Relaxed surfaces of MnGeNi2 (I4/mmm)

Miller indices refer to the conventional cell with roughly a = 3.8 Å, c = 6.6 Å. A slab's termination, or an adsorbate's site, needn't be the most stable one. Unless it was free, the lattice is the bulk crystal's, which may come from another functional.

A (112) slab (5 Ge, 5 Mn and 10 Ni atoms, net moment 24.3 μB), relaxed in r2SCAN:
20
Lattice="4.2883 0 0 0 5.3737 0 0 0 22.6562" pbc="T T F"
Mn 1.895 2.687 6.983
Ge 1.885 0 7.084
Ni 4.025 1.284 7.266
Ni 4.025 4.09 7.266
Ni 2.117 1.351 9.221
Ge 0 2.687 9.195
Ni 2.117 4.023 9.221
Mn 0.003 0 9.3
Ge 2.605 0 11.328
Ni 0.461 1.371 11.328
Mn 2.605 2.687 11.328
Ni 0.461 4.003 11.328
Mn 0.918 0 13.356
Ni 3.093 1.351 13.435
Ni 3.093 4.023 13.435
Ge 0.921 2.687 13.462
Ni 1.185 1.284 15.39
Ni 1.185 4.09 15.39
Ge 3.324 0 15.572
Mn 3.315 2.687 15.673

A (112) slab with H added as an adsorbate (10 Ge, 1 H, 10 Mn and 20 Ni atoms, net moment 48.2 μB), relaxed in r2SCAN with the first 24 atoms held:
41
Lattice="4.2883 5.3737 0 -4.2883 5.3737 0 0 0 22.6562" pbc="T T F"
Mn 1.895 2.687 5.733
Mn 1.895 8.061 5.733
Ge -2.403 5.374 5.834
Ge 1.885 5.374 5.834
Ni -0.263 1.284 6.016
Ni -0.263 4.09 6.016
Ni -0.263 6.657 6.016
Ni -0.263 9.464 6.016
Ge 0 2.687 7.945
Ge 0 8.061 7.945
Ni -2.171 4.023 7.971
Ni 2.117 4.023 7.971
Mn -4.285 5.374 8.05
Mn 0.003 5.374 8.05
Ni -2.171 6.725 7.971
Ni 2.117 6.725 7.971
Ni 0.461 1.371 10.078
Mn -1.683 2.687 10.078
Ni 0.461 4.003 10.078
Ge -1.683 5.374 10.078
Ge 2.605 5.374 10.078
Ni 0.461 6.744 10.078
Mn -1.683 8.061 10.078
Ni 0.461 9.377 10.078
Mn -3.355 5.378 12.119
Mn 0.934 5.368 12.119
Ge 0.926 2.686 12.166
Ni -1.179 4.016 12.189
Ni 3.102 4.012 12.185
Ni -1.186 6.734 12.184
Ni 3.109 6.731 12.188
Ge 0.937 8.06 12.216
Ni -3.049 4.097 14.149
Ni 1.239 6.648 14.149
Ni 1.24 4.045 14.164
Ni -3.049 6.701 14.164
Ge -0.916 5.376 14.295
Ge 3.372 5.37 14.295
Mn -0.937 2.686 14.448
Mn -0.888 8.059 14.452
H 1.234 2.686 15.138

A (112) slab with Cl added as an adsorbate (1 Cl, 10 Ge, 10 Mn and 20 Ni atoms, net moment 48 μB), relaxed in r2SCAN with the first 24 atoms held:
41
Lattice="4.2883 5.3737 0 -4.2883 5.3737 0 0 0 22.6562" pbc="T T F"
Mn 1.895 2.687 5.733
Mn 1.895 8.061 5.733
Ge -2.403 5.374 5.834
Ge 1.885 5.374 5.834
Ni -0.263 1.284 6.016
Ni -0.263 4.09 6.016
Ni -0.263 6.657 6.016
Ni -0.263 9.464 6.016
Ge 0 2.687 7.945
Ge 0 8.061 7.945
Ni -2.171 4.023 7.971
Ni 2.117 4.023 7.971
Mn -4.285 5.374 8.05
Mn 0.003 5.374 8.05
Ni -2.171 6.725 7.971
Ni 2.117 6.725 7.971
Ni 0.461 1.371 10.078
Mn -1.683 2.687 10.078
Ni 0.461 4.003 10.078
Ge -1.683 5.374 10.078
Ge 2.605 5.374 10.078
Ni 0.461 6.744 10.078
Mn -1.683 8.061 10.078
Ni 0.461 9.377 10.078
Mn -3.346 5.381 12.118
Mn 0.942 5.366 12.117
Ge 0.927 2.687 12.172
Ni -1.178 4.008 12.182
Ni 3.11 4.008 12.195
Ni -1.178 6.74 12.196
Ni 3.11 6.739 12.182
Ge 0.934 8.061 12.204
Ni -3.002 4.072 14.141
Ni 1.294 4.082 14.128
Ni -2.995 6.665 14.129
Ni 1.286 6.675 14.141
Ge -0.864 5.369 14.255
Ge 3.424 5.379 14.255
Mn -0.905 2.687 14.459
Mn -0.824 8.061 14.499
Cl 1.371 2.688 16.029

A (112) slab (10 Ge, 10 Mn and 20 Ni atoms, net moment 48.6 μB), relaxed in r2SCAN with the first 24 atoms held:
40
Lattice="4.2883 5.3737 0 -4.2883 5.3737 0 0 0 22.6562" pbc="T T F"
Mn 1.895 2.687 5.733
Mn 1.895 8.061 5.733
Ge -2.403 5.374 5.834
Ge 1.885 5.374 5.834
Ni -0.263 1.284 6.016
Ni -0.263 4.09 6.016
Ni -0.263 6.657 6.016
Ni -0.263 9.464 6.016
Ge 0 2.687 7.945
Ge 0 8.061 7.945
Ni -2.171 4.023 7.971
Ni 2.117 4.023 7.971
Mn -4.285 5.374 8.05
Mn 0.003 5.374 8.05
Ni -2.171 6.725 7.971
Ni 2.117 6.725 7.971
Ni 0.461 1.371 10.078
Mn -1.683 2.687 10.078
Ni 0.461 4.003 10.078
Ge -1.683 5.374 10.078
Ge 2.605 5.374 10.078
Ni 0.461 6.744 10.078
Mn -1.683 8.061 10.078
Ni 0.461 9.377 10.078
Mn -3.359 5.374 12.106
Mn 0.93 5.373 12.106
Ge 0.933 2.687 12.212
Ni -1.185 4.023 12.18
Ni 3.104 4.024 12.181
Ni -1.185 6.724 12.181
Ni 3.103 6.725 12.18
Ge 0.932 8.061 12.212
Ni -3.078 4.092 14.139
Ni 1.211 4.091 14.142
Ni -3.078 6.657 14.142
Ni 1.211 6.655 14.139
Ge -0.94 5.373 14.316
Ge 3.348 5.374 14.316
Mn -0.948 2.687 14.415
Mn -0.947 8.061 14.413
